Relaxed structures from a DFT study of an O vacancy near the interface of HfO2/SiO2 on Si(110)

They can include metastable forms and reference structures, such as a clean host or a free molecule. Learned potentials proposed many of the starting structures, and made any amorphous part.

A periodic cell (H4Hf34O129Si122), relaxed in HSE06:
289
Lattice="10.8885 0 0 0 11.549 0 -0.6497 0.8591 35.8661" pbc="T T T"
Si 2.395 5.856 0.197
Si 8.02 6.002 0.31
Si 1.171 7.911 0.337
Si 6.711 7.977 0.289
Si 2.545 9.864 0.257
Si 6.765 3.965 0.384
Si 7.902 10.044 0.353
Si 6.498 0.387 0.536
Si 2.59 2.14 0.489
Si 8.109 2.05 0.539
Si 1.234 0.227 0.576
Si 1.108 3.942 0.563
Si 3.922 5.96 2.108
Si 5.301 7.905 2.208
Si 3.884 9.797 2.236
Si 5.349 4.065 2.305
Si 9.336 5.978 2.3
Si 10.718 7.918 2.304
Si 9.324 9.855 2.287
Si 5.178 0.204 2.414
Si 9.435 2.097 2.443
Si 3.927 2.176 2.404
Si 10.766 0.17 2.468
Si 10.694 4.054 2.469
Si 2.587 5.982 4.141
Si 8 5.99 4.232
Si 1.184 7.888 4.229
Si 6.61 7.888 4.186
Si 2.564 9.79 4.213
Si 7.987 9.804 4.23
Si 1.243 0.18 4.325
Si 6.632 0.18 4.26
Si 7.977 2.115 4.279
Si 2.539 2.153 4.297
Si 1.203 4.084 4.329
Si 6.651 4.067 4.261
Si 3.905 5.972 6.128
Si 5.272 7.884 6.123
Si 3.925 9.804 6.145
Si 5.27 0.191 6.167
Si 10.712 0.186 6.178
Si 3.925 2.128 6.192
Si 9.358 2.123 6.196
Si 5.277 4.055 6.175
Si 10.715 4.06 6.238
Si 9.351 5.979 6.16
Si 10.732 7.884 6.17
Si 9.352 9.802 6.164
Si 1.213 11.735 8.05
Si 6.624 0.193 8.083
Si 2.563 2.122 8.115
Si 7.989 2.123 8.121
Si 6.624 4.042 8.11
Si 2.57 5.952 8.105
Si 7.978 5.971 8.064
Si 1.214 7.888 8.085
Si 6.602 7.878 8.056
Si 2.567 9.811 8.081
Si 7.969 9.798 8.085
Si 1.199 4.04 8.158
Si 9.391 5.976 9.932
Si 10.683 11.723 9.888
Si 9.387 2.116 10.029
Si -0.152 7.895 9.994
Si 5.231 7.869 9.973
Si 3.899 9.812 10.039
Si 9.342 9.801 10
Si 5.251 11.742 9.989
Si 3.882 2.129 10.072
Si 5.299 4.015 10.068
Si -0.172 4.059 10.084
Si 3.903 5.914 10.08
Si 8.047 5.972 11.814
Si 6.668 7.853 11.811
Si 1.131 11.732 11.757
Si 2.388 2.164 11.931
Si 6.795 4.005 11.917
Si 1.249 7.84 11.889
Si 7.997 9.804 11.948
Si 6.642 11.759 11.865
Si 8.075 2.047 11.983
Si 2.505 9.828 11.968
Si 1.029 4.057 12.131
Si 2.558 5.915 12.061
Si 5.124 0.423 13.617
Si 3.808 2.34 13.745
Si 5.356 4.069 13.722
Si 5.342 7.964 13.714
Si 4.085 9.902 13.731
Si -0.136 11.682 13.687
Si 9.266 5.985 13.793
Si -0.087 7.767 13.779
Si 9.475 9.668 13.823
Si 4.04 5.952 13.944
Si 9.223 1.873 14.078
Si 10.416 3.972 14.102
O 1.233 11.804 14.656
H 5.886 0.602 14.852
H 8.29 6.188 14.899
O 6.333 8.335 14.975
O 0.822 7.795 15.184
O 3.272 2.74 15.278
O 8.745 9.318 15.269
O 8.258 1.46 15.379
O 5.595 3.927 15.383
O 3.479 5.44 15.432
O 3.823 9.713 15.36
O 0.198 4.2 15.618
Si 7.272 9.223 15.925
Si 4.066 3.99 16.134
O 6.862 10.781 16.126
Si 1.244 11.512 16.229
O 0.417 10.134 16.402
Si 7.639 0.579 16.605
Si 0.92 8.605 16.564
Si 3.43 9.901 16.887
O 2.674 11.335 16.947
O 0.492 1.145 16.965
Si -0.204 4.476 17.138
O 2.414 8.664 17.186
O 9.33 5.358 17.307
O 7.199 8.49 17.349
O 6.568 1.426 17.501
O 8.808 11.653 17.627
O -0.041 7.999 17.682
O 0.966 5.246 17.941
O 10.371 3.144 17.995
O 4.527 9.915 18.079
Si 0.477 1.939 18.339
O 7.038 5.898 18.647
Si 8.628 5.76 18.679
O 1.943 2.359 18.91
Si 6.554 1.815 19.073
O 8.984 7.328 19.141
Hf 3.679 3.72 19.23
Hf 6.866 7.959 19.171
Si 10.493 7.979 19.232
O 7.33 3.185 19.318
Si 1.211 5.487 19.535
Hf 9.15 11.129 19.469
O -0.067 1.023 19.6
Si 4.242 9.496 19.636
O 5.032 2.085 19.672
O 2.807 5.497 19.671
O 4.783 7.919 19.659
O 7.744 9.639 19.874
O 7.29 0.633 19.951
O 0.58 6.932 19.977
O 10.399 9.423 19.961
O 8.998 4.999 20.061
O 2.755 9.821 20.115
O 0.565 4.323 20.448
O 5.013 4.818 20.405
Hf 6.991 4.578 20.685
O 5.265 10.139 20.707
Hf 1.609 1.511 21.013
O 3.029 2.988 21.006
O 6.708 6.742 21.008
Hf 4.527 6.681 21.42
O 9.058 11.304 21.505
Hf 6.934 10.794 21.585
O 3.171 0.527 21.737
Hf 4.589 2.135 21.924
Hf 10.096 4.674 21.896
O 6.378 3.1 22.028
O 3.113 7.992 22.003
O 0.735 11.235 21.957
O 9.556 7.469 22.093
Hf 2.491 10.034 22.112
Hf 10.002 9.454 22.217
O 8.077 5.047 22.489
O 7.81 9.237 22.592
O 5.651 12.042 22.586
O 9.448 2.905 22.685
O 3.415 5.593 22.745
O 1.025 2.194 22.771
Hf 7.75 7.139 22.801
O 0.535 5.565 22.943
O 0.963 8.806 22.91
O 5.62 7.42 23.092
Hf 10.145 0.905 23.202
Hf 1.787 6.997 23.413
O 3.754 2.915 23.655
Hf 7.57 2.924 23.723
O 3.78 10.047 23.734
O 8.222 0.989 23.824
O 9.819 10.527 23.873
O 5.976 4.697 24.431
Hf 4.015 4.867 24.499
Hf 4.961 11.707 24.54
Hf 4.874 8.518 24.604
O 6.271 10.149 24.594
Hf 1.91 2.322 24.698
O 8.34 6.702 24.732
O 6.053 1.888 24.782
O 3.34 7.114 24.793
O 0.199 1.193 24.972
O 3.127 0.808 25.22
O 2.102 4.296 25.236
O 0.699 6.814 25.328
Hf 8.271 10.547 25.368
O 7.945 3.529 25.622
O 9.65 9.183 25.94
Hf 7.144 5.454 26
O 5.866 7.102 25.976
Hf 9.803 7.318 26.095
O 8.91 12.029 26.423
O 3.903 5.428 26.631
O 4.501 9.24 26.569
O 5.23 11.818 26.604
Hf 6.44 2.356 26.727
Hf 1.765 5.695 26.779
O 1.602 2.074 26.855
O 7.35 9.899 27.046
Hf -0.093 12.094 27.019
O 4.411 2.579 27.195
O 8.584 6.141 27.31
O 1.732 10.853 27.347
Hf 3.245 0.822 27.385
O 6.237 4.28 27.399
Hf 4.463 7.351 27.443
O 0.152 4.705 27.551
O 2.448 7.558 27.582
Hf 5.705 10.231 27.893
O -0.128 7.444 27.958
Hf 1.12 9.057 28.259
O -0.426 1.786 28.445
Hf 4.403 4.202 28.418
O 2.465 4.572 28.448
O 6.838 1.608 28.48
O -0.492 10.477 28.467
Hf 1.038 3.07 28.676
O 5.342 8.523 28.912
Hf 9.769 5.693 28.97
O 4.908 6.08 29.012
O 4.275 11.453 28.988
O 2.626 1.851 29.241
O 8.258 4.635 29.713
O 8.057 11.297 29.672
Si 9.532 10.668 29.838
Si 7.314 1.159 29.946
O 0.194 4.354 30.118
O 1.743 8.963 30.062
O 4.668 3.309 30.32
O 9.272 9.205 30.372
Hf 4.094 1.152 30.572
O 8.327 2.206 30.611
O 9.725 6.764 30.628
Hf 5.364 7.245 30.62
O 6.019 0.917 30.871
O -0.455 11.529 30.856
O 7.226 7.608 31.005
Si 8.17 3.755 31.056
Si 8.789 7.93 31.208
O 3.988 8.405 31.361
Si 2.396 8.5 31.487
O 0.426 2.338 31.643
Si 0.051 3.918 31.693
Si 5.19 4.064 31.716
O 4.848 5.614 31.687
O 6.787 3.912 31.862
O 1.791 7.064 31.922
Si -0.22 0.921 32.132
O 9.387 4.099 32.089
O 3.295 11.802 32.119
O 1.101 4.682 32.649
O 2.002 9.539 32.643
O 4.432 3.143 32.835
O 8.977 8.32 32.765
O 9.287 1.122 32.941
Si 2.285 11.047 33.135
O 0.866 11.805 33.103
Si 1.283 6.212 33.187
O -0.188 6.624 33.674
Si 9.573 7.678 34.1
Si 8.968 1.155 34.519
Si 4.362 3.083 34.466
O 2.262 6.42 34.482
O 2.739 10.943 34.699
O 8.157 2.497 34.946
O 8.417 6.892 34.906
O 8.178 11.339 34.913
O 5.044 1.712 35.012
O 2.822 3.084 34.952
O 5.122 4.427 34.978
O -0.63 8.829 35.007
H 5.162 8.801 34.963
O -0.501 1.247 35.242
H -0.485 4.628 35.29

A periodic cell (H8Hf68O259Si244, charge +2), relaxed in HSE06:
579
Lattice="10.8885 11.549 0 -10.8885 11.549 0 -0.6497 0.8591 35.8661" pbc="T T T"
Si 2.393 5.854 0.185
Si 2.396 17.399 0.189
Si -2.877 6.001 0.275
Si 1.173 7.908 0.329
Si -4.187 7.973 0.266
Si 6.704 7.973 0.263
Si -8.347 9.858 0.261
Si 2.539 9.86 0.257
Si -2.994 10.033 0.344
Si 7.896 10.033 0.341
Si -2.875 17.549 0.28
Si 1.177 19.454 0.335
Si -4.128 15.509 0.351
Si 6.76 15.508 0.35
Si 1.105 3.939 0.544
Si -4.392 11.925 0.535
Si 6.497 11.924 0.532
Si -2.788 13.596 0.528
Si 8.101 13.595 0.523
Si -8.307 13.682 0.47
Si 2.582 13.681 0.474
Si 1.106 15.487 0.55
Si -9.658 11.77 0.567
Si 1.228 11.771 0.569
Si 3.923 5.963 2.081
Si 3.923 17.51 2.089
Si -5.591 7.905 2.186
Si 5.298 7.907 2.183
Si -7.005 9.797 2.23
Si 3.884 9.798 2.226
Si -1.559 5.979 2.268
Si -0.177 7.917 2.284
Si -1.567 9.852 2.269
Si -5.543 15.617 2.268
Si 5.347 15.616 2.271
Si -1.557 17.528 2.272
Si -0.174 19.464 2.29
Si -1.564 21.4 2.267
Si -1.456 2.097 2.422
Si -0.204 4.056 2.444
Si -5.717 11.754 2.407
Si 5.173 11.754 2.404
Si -1.455 13.646 2.427
Si -6.961 13.727 2.375
Si 3.927 13.727 2.379
Si -0.131 0.17 2.452
Si -0.131 11.718 2.455
Si -0.201 15.605 2.452
Si 2.58 5.989 4.099
Si 2.584 17.536 4.114
Si -2.891 5.996 4.199
Si -4.279 7.893 4.159
Si 1.18 7.893 4.202
Si 6.612 7.895 4.155
Si -8.33 9.794 4.197
Si -2.905 9.809 4.205
Si 2.558 9.795 4.194
Si 7.986 9.81 4.203
Si -4.256 11.735 4.242
Si 6.633 11.735 4.24
Si -4.233 15.622 4.214
Si 6.652 15.621 4.221
Si -2.889 17.547 4.203
Si 1.183 19.44 4.21
Si 1.199 4.091 4.298
Si -9.648 11.734 4.301
Si 1.241 11.735 4.303
Si -8.358 13.708 4.256
Si -2.914 13.669 4.257
Si 2.533 13.708 4.264
Si 7.973 13.669 4.253
Si 1.201 15.64 4.307
Si -1.54 5.99 6.125
Si 3.907 5.984 6.067
Si -5.619 7.891 6.09
Si -0.165 7.897 6.133
Si 5.269 7.896 6.083
Si -6.962 9.812 6.122
Si -1.541 9.815 6.133
Si 3.925 9.818 6.118
Si -5.621 11.748 6.142
Si 10.709 11.744 6.148
Si 5.269 11.751 6.14
Si -6.961 13.686 6.137
Si 3.925 13.688 6.149
Si -5.616 15.615 6.11
Si 5.275 15.613 6.125
Si -1.535 17.539 6.129
Si 3.905 17.529 6.09
Si -0.157 19.445 6.146
Si -1.537 21.36 6.132
Si -1.532 2.13 6.168
Si -0.181 4.069 6.202
Si -0.178 11.744 6.152
Si -1.528 13.681 6.17
Si -0.175 15.619 6.215
Si -2.914 5.986 8.024
Si 2.556 5.973 8.02
Si -4.29 7.892 8.018
Si 1.213 7.914 8.037
Si 6.603 7.897 8.009
Si -2.927 9.812 8.049
Si 2.567 9.831 8.049
Si 7.966 9.816 8.048
Si -9.673 11.743 8.013
Si 1.213 11.754 8.02
Si -8.333 13.682 8.042
Si -4.252 15.605 8.024
Si -2.908 17.541 8.029
Si 1.197 4.054 8.117
Si -8.317 9.824 8.056
Si -4.266 11.756 8.056
Si 6.621 11.757 8.056
Si -2.897 13.681 8.094
Si 2.563 13.687 8.064
Si 7.987 13.683 8.091
Si 1.2 15.604 8.133
Si 6.625 15.604 8.05
Si 2.569 17.517 8.059
Si 1.218 19.453 8.056
Si -0.203 23.283 9.847
Si -1.489 6.005 9.883
Si -5.652 7.888 9.939
Si -0.159 7.928 9.936
Si 5.235 7.905 9.925
Si -0.203 11.737 9.859
Si -5.616 15.585 9.938
Si -1.481 17.548 9.89
Si -1.502 2.123 9.999
Si -0.182 4.075 10.038
Si 3.904 5.952 9.966
Si -6.991 9.824 10.019
Si -1.552 9.829 9.956
Si 3.892 9.839 10.012
Si -5.633 11.748 9.967
Si 5.25 11.761 9.962
Si -7.006 13.68 9.981
Si -1.495 13.684 10.004
Si 3.879 13.694 10.012
Si 5.294 15.583 9.991
Si 3.903 17.485 10.023
Si -0.146 19.472 9.963
Si -1.544 21.37 9.955
Si -0.165 15.627 10.066
Si 6.709 7.898 11.736
Si -9.787 11.72 11.736
Si 1.109 11.746 11.743
Si -4.024 15.579 11.692
Si -2.817 6.003 11.769
Si -4.195 7.885 11.761
Si 1.212 7.893 11.844
Si -4.222 11.768 11.836
Si 6.638 11.769 11.841
Si -8.564 13.724 11.78
Si 2.363 13.725 11.844
Si 6.838 15.577 11.787
Si -2.803 17.567 11.787
Si 2.498 5.955 11.883
Si -2.856 9.824 11.927
Si 8.031 9.846 11.917
Si 2.505 9.855 11.949
Si 1.234 19.415 11.873
Si -8.377 9.844 11.956
Si -2.791 13.606 11.976
Si 8.076 13.604 11.954
Si 2.541 17.493 11.983
Si 0.998 4.076 12.097
Si 1.023 15.625 12.122
Si -5.508 15.684 13.414
Si -7.086 13.799 13.511
Si 5.368 15.657 13.522
Si 4.037 6.135 13.65
Si 5.417 8.081 13.638
Si -5.712 11.951 13.617
Si 5.139 11.995 13.61
Si 3.826 13.905 13.595
Si -5.5 8.004 13.665
Si -6.81 9.902 13.738
Si 4.064 9.944 13.739
Si -0.143 11.728 13.691
Si -0.148 23.265 13.688
Si -1.63 6.001 13.77
Si -0.095 7.782 13.757
Si -1.404 9.7 13.831
Si -1.619 17.546 13.796
Si 4.066 17.56 13.795
Si -0.09 19.339 13.776
Si -1.412 21.239 13.822
Si -1.702 1.886 14.073
Si -0.499 3.978 14.097
Si -1.683 13.461 14.11
Si -0.454 15.546 14.138
O -9.677 11.879 14.664
O 1.221 11.909 14.656
H -2.612 6.204 14.87
O -4.532 8.355 14.942
H 5.864 12.215 14.862
H -5.054 12.307 14.876
H -2.617 17.754 14.884
O 6.348 8.344 14.954
O 0.831 7.786 15.149
O -7.72 14.295 15.101
O 3.285 14.347 15.12
O 3.334 5.588 15.18
O 5.63 15.512 15.188
O -5.315 15.579 15.186
Si -6.926 15.674 15.169
O 0.801 19.371 15.188
O -2.145 9.354 15.269
O 3.511 17.036 15.287
O -2.143 20.877 15.263
O -7.039 9.674 15.362
O 3.825 9.658 15.355
O 8.241 13.022 15.385
O -2.667 13.05 15.398
O 0.18 4.171 15.615
O 0.221 15.787 15.648
Si 4.108 15.591 15.839
Si -3.622 9.247 15.925
Si 7.278 9.229 15.937
O -4.049 10.812 16.098
O 6.865 10.788 16.128
Si -9.632 11.543 16.231
Si 1.257 11.539 16.216
O 0.436 10.151 16.304
O 0.417 21.723 16.387
Si 0.897 8.62 16.521
Si 7.633 12.139 16.628
Si -3.28 12.15 16.628
Si 0.893 20.186 16.569
Si -7.455 9.894 16.886
Si 3.419 9.877 16.886
O -8.175 11.349 16.886
O 2.698 11.329 16.901
O -10.313 12.729 17.027
O 0.508 12.669 17.028
Si -0.217 4.469 17.14
O 2.377 8.659 17.178
Si -0.148 16.045 17.189
O 2.388 20.235 17.185
O -1.586 5.319 17.306
O -3.718 8.512 17.342
O 7.188 8.474 17.345
O 4.049 15.472 17.425
O -1.511 16.916 17.364
O -4.364 12.989 17.531
O 6.546 12.965 17.522
O -0.119 8.059 17.614
O -2.113 11.672 17.64
O 8.819 11.68 17.635
O -0.08 19.596 17.685
O 0.962 5.29 17.874
O -0.463 3.157 18.046
O -0.468 14.702 18.02
O 1.037 16.808 17.983
O -6.383 9.915 18.096
O 4.499 9.871 18.089
Si 0.514 1.946 18.417
Si 0.482 13.471 18.402
O -3.87 5.9 18.632
Si -2.285 5.747 18.678
Si -2.253 17.296 18.726
O -3.845 17.436 18.671
O -8.904 13.91 19.015
O 1.938 13.855 19.008
O -1.913 7.319 19.121
Si -4.374 13.364 19.119
Si 6.526 13.359 19.102
Hf -4.046 7.943 19.171
Si -0.423 8.011 19.177
O -1.904 18.871 19.179
Hf -4.015 19.505 19.191
Si -0.408 19.556 19.245
O 7.304 14.732 19.322
Hf 3.656 15.257 19.34
O -3.616 14.744 19.352
Si 1.223 5.554 19.468
Hf -1.765 11.14 19.491
Hf 9.139 11.143 19.491
O -0.043 1.015 19.647
O 2.824 5.509 19.566
O -0.107 12.566 19.646
Hf -7.297 15.208 19.617
Si 1.246 17.09 19.586
O -6.12 7.914 19.667
O 4.8 7.906 19.709
Si -6.667 9.487 19.657
Si 4.24 9.479 19.663
O -5.902 13.639 19.721
O 5.02 13.604 19.746
O 2.83 17.111 19.816
O 0.621 7.011 19.887
O -0.522 9.436 19.938
O -3.176 9.636 19.862
O 7.748 9.645 19.858
O -3.634 12.18 19.98
O 7.29 12.182 19.964
O 0.592 18.532 19.979
O -0.499 20.996 19.976
O -1.906 4.995 20.061
O -8.148 9.818 20.149
O -1.897 16.523 20.102
O 2.759 9.803 20.161
O 0.588 4.428 20.426
O 0.575 15.912 20.46
O 5.014 16.332 20.501
O -5.894 16.373 20.586
Hf -3.9 4.556 20.714
O -5.648 10.131 20.73
O 5.278 10.145 20.703
Hf -3.893 16.121 20.756
O -4.193 6.724 21.005
O -4.142 18.291 21.04
Hf -9.286 12.936 21.133
Hf 1.62 13.011 21.075
O 3.009 14.493 21.128
O -7.889 14.533 21.268
Hf 4.491 18.184 21.418
Hf 4.587 6.724 21.534
O -1.852 11.274 21.525
O 9.066 11.321 21.526
Hf -3.963 10.745 21.598
Hf 6.939 10.792 21.597
O -7.679 12.035 21.816
O 3.181 12.034 21.809
Hf -0.782 4.743 21.897
Hf -0.772 16.161 21.927
O -10.134 11.195 21.984
O 0.728 11.195 21.992
Hf 4.601 13.655 21.986
O 3.093 19.511 22.023
O -1.33 7.396 22.081
O 3.149 8.002 22.067
Hf -6.259 13.633 22.142
O -4.486 14.6 22.075
O 6.395 14.62 22.053
O -1.29 19.046 22.129
Hf -0.887 9.404 22.211
Hf -8.363 9.971 22.173
Hf 2.506 10.015 22.169
Hf -0.862 21.026 22.251
O -2.82 5.035 22.514
O -2.782 16.58 22.527
O -3.08 9.18 22.553
O 5.673 12.008 22.63
O -3.069 20.785 22.58
O -1.394 2.958 22.698
O -5.216 11.976 22.665
O -1.438 14.393 22.701
O 3.435 5.604 22.808
Hf -3.158 7.114 22.812
O 1.018 13.707 22.825
O 3.403 17.125 22.798
Hf -3.086 18.696 22.827
O 1.044 2.131 22.85
O 0.96 8.77 22.921
O 0.577 5.556 22.963
O 0.516 17.087 22.983
O 0.978 20.352 22.979
O -5.277 7.389 23.103
O 5.674 7.435 23.153
Hf -0.767 0.93 23.277
Hf -0.73 12.399 23.251
Hf 1.806 6.987 23.471
Hf 1.781 18.516 23.46
O 3.767 14.444 23.721
Hf 7.591 14.53 23.744
O -7.071 10.003 23.786
O 3.807 10.036 23.79
Hf -3.285 14.423 23.775
O -7.124 14.457 23.776
O -1.098 10.449 23.875
O -2.633 12.505 23.914
O 8.236 12.612 23.86
O -1.096 22.088 23.906
O -4.917 16.24 24.468
O 5.997 16.252 24.452
Hf 4.025 16.392 24.541
Hf -5.982 8.458 24.648
O -4.563 10.083 24.644
Hf -5.888 11.621 24.64
Hf 5.005 11.703 24.598
Hf -6.872 16.435 24.584
Hf 4.902 8.523 24.674
O 6.313 10.135 24.652
Hf 1.93 13.839 24.748
O -2.544 6.74 24.755
O 3.371 7.119 24.843
O -4.845 13.406 24.785
O 6.065 13.453 24.803
Hf -8.963 13.848 24.799
O -2.536 18.267 24.763
O 3.345 18.651 24.828
O -10.695 12.738 25.041
O 0.229 12.664 25.009
O 2.099 4.286 25.305
O -7.73 12.316 25.284
O 3.165 12.333 25.271
O 2.108 15.82 25.277
O 0.715 6.797 25.355
Hf -2.573 10.506 25.443
O 0.708 18.333 25.36
Hf 8.293 10.498 25.459
O -2.92 3.546 25.657
O -2.941 15.053 25.655
Hf -3.725 5.454 26.035
O -5.021 7.086 26.018
O -1.131 9.202 26.025
Hf -3.733 16.995 26.024
O -5.009 18.634 26.029
O -1.167 20.727 25.989
Hf -1.062 7.322 26.119
Hf -1.065 18.851 26.131
O -1.959 11.995 26.489
O 8.903 12.012 26.475
O -6.356 9.241 26.618
O 4.536 9.239 26.628
O 3.891 5.431 26.688
O -5.581 11.812 26.672
O 5.298 11.809 26.654
Hf -4.463 13.897 26.75
O 3.907 16.968 26.664
Hf 6.465 13.904 26.75
Hf 1.772 17.218 26.822
Hf 1.747 5.69 26.856
O -9.27 13.59 26.917
O 1.618 13.593 26.889
O -3.502 9.813 27.092
O 7.388 9.817 27.114
Hf -10.975 12.074 27.073
Hf -0.063 12.056 27.066
O -6.487 14.115 27.214
O 4.428 14.115 27.209
O -2.284 6.145 27.332
O -2.286 17.664 27.33
O -9.146 10.839 27.398
O 1.761 10.832 27.393
Hf -7.623 12.339 27.448
Hf 3.279 12.353 27.428
O -4.666 15.832 27.405
O 6.242 15.834 27.416
Hf -6.423 7.342 27.491
Hf 4.481 7.342 27.499
O 0.153 4.651 27.595
O 2.474 7.557 27.624
O 0.162 16.216 27.582
O 2.457 19.096 27.615
O -0.063 7.369 27.964
Hf -5.135 10.194 27.955
Hf 5.746 10.212 27.96
O -0.107 18.954 27.986
Hf 1.136 9.04 28.284
Hf 1.123 20.587 28.287
Hf -6.48 15.736 28.45
Hf 4.414 15.731 28.44
O -0.416 1.76 28.5
O 2.467 4.552 28.502
O -0.479 10.442 28.5
O -4.048 13.248 28.529
O 6.841 13.209 28.529
O -0.397 13.294 28.494
O 2.475 16.099 28.482
O -0.497 22.001 28.489
Hf 1.047 3.044 28.74
Hf 1.05 14.594 28.713
Hf -1.112 5.667 28.995
O -5.526 8.498 28.964
O 5.364 8.508 28.971
O -6.576 11.432 29.032
O 4.308 11.44 29.026
Hf -1.108 17.215 28.998
O -5.976 17.611 29.061
O 4.903 17.611 29.051
O -8.241 13.369 29.286
O 2.652 13.381 29.268
O -2.841 11.322 29.617
O -2.627 4.625 29.748
O 8.043 11.304 29.66
O -2.626 16.175 29.748
Si -1.39 10.646 29.837
Si -1.383 22.192 29.845
Si -3.562 12.73 29.966
Si 7.318 12.718 29.978
O 1.745 8.954 30.09
O 0.201 15.884 30.145
O 1.743 20.503 30.089
O 0.198 4.349 30.155
O -1.745 9.189 30.331
O -6.199 14.843 30.336
O 4.688 14.842 30.332
O -1.695 20.727 30.341
O -1.15 6.774 30.628
Hf -6.766 12.685 30.616
Hf 4.111 12.69 30.61
O -2.533 13.748 30.648
O -1.148 18.305 30.643
Hf -5.534 7.21 30.671
Hf 5.364 7.217 30.675
O 8.342 13.748 30.653
O -0.494 11.475 30.885
O -4.839 12.46 30.907
O 6.036 12.459 30.915
O -0.476 23.029 30.879
Si -2.715 3.748 31.093
O -3.672 7.525 31.08
Si -2.707 15.296 31.091
O -3.662 19.092 31.073
Si -2.116 7.911 31.214
Si -2.102 19.456 31.22
O -6.902 8.392 31.395
O 3.989 8.391 31.4
Si 2.397 8.48 31.511
Si 2.395 20.031 31.511
O 0.42 2.314 31.635
O 0.422 13.856 31.645
Si 0.052 3.897 31.724
Si 0.058 15.44 31.718
Si -5.689 15.59 31.736
Si 5.192 15.589 31.734
O -6.051 17.135 31.734
O 4.821 17.132 31.729
O 1.794 7.034 31.919
O -4.093 15.447 31.895
O 6.788 15.456 31.895
O 1.792 18.588 31.923
O -1.497 4.091 32.127
O -7.579 11.766 32.14
O 3.291 11.769 32.131
Si -11.111 12.444 32.133
Si -0.231 12.441 32.136
O -1.489 15.64 32.124
O 1.104 4.654 32.681
O 1.992 9.506 32.675
O 1.11 16.203 32.672
O 1.992 21.061 32.673
O -1.873 8.344 32.752
O -6.455 14.639 32.827
O 4.427 14.639 32.826
O -1.87 19.887 32.76
O -1.61 12.66 32.943
O 9.287 12.656 32.94
Si -8.604 11.024 33.147
Si 2.276 11.022 33.144
O -10.017 11.793 33.105
O 0.857 11.779 33.108
Si 1.287 6.194 33.19
Si 1.29 17.739 33.191
O -0.181 6.62 33.679
O -0.178 18.162 33.685
Si -1.306 7.683 34.087
Si -1.302 19.226 34.094
O 2.271 6.414 34.48
Si -1.93 12.696 34.516
Si 8.962 12.694 34.513
Si -6.533 14.603 34.457
Si 4.353 14.602 34.456
O 2.273 17.957 34.483
O -8.147 10.934 34.71
O 2.739 10.937 34.706
O -2.479 6.901 34.875
H -5.74 8.807 34.943
H 5.153 8.804 34.939
O -2.719 11.331 34.908
O 8.171 11.329 34.904
O -2.743 14.037 34.939
O 8.149 14.036 34.934
O -8.075 14.617 34.934
O 2.812 14.615 34.938
O -2.475 18.444 34.883
O -0.63 8.829 35.007
O -5.855 13.238 35.017
O 5.033 13.237 35.013
O -5.77 15.953 34.953
O 5.116 15.952 34.953
O -0.627 20.374 35.013
O -0.51 1.238 35.24
O -0.512 12.791 35.242
H -0.491 4.626 35.275
H -0.493 16.173 35.282
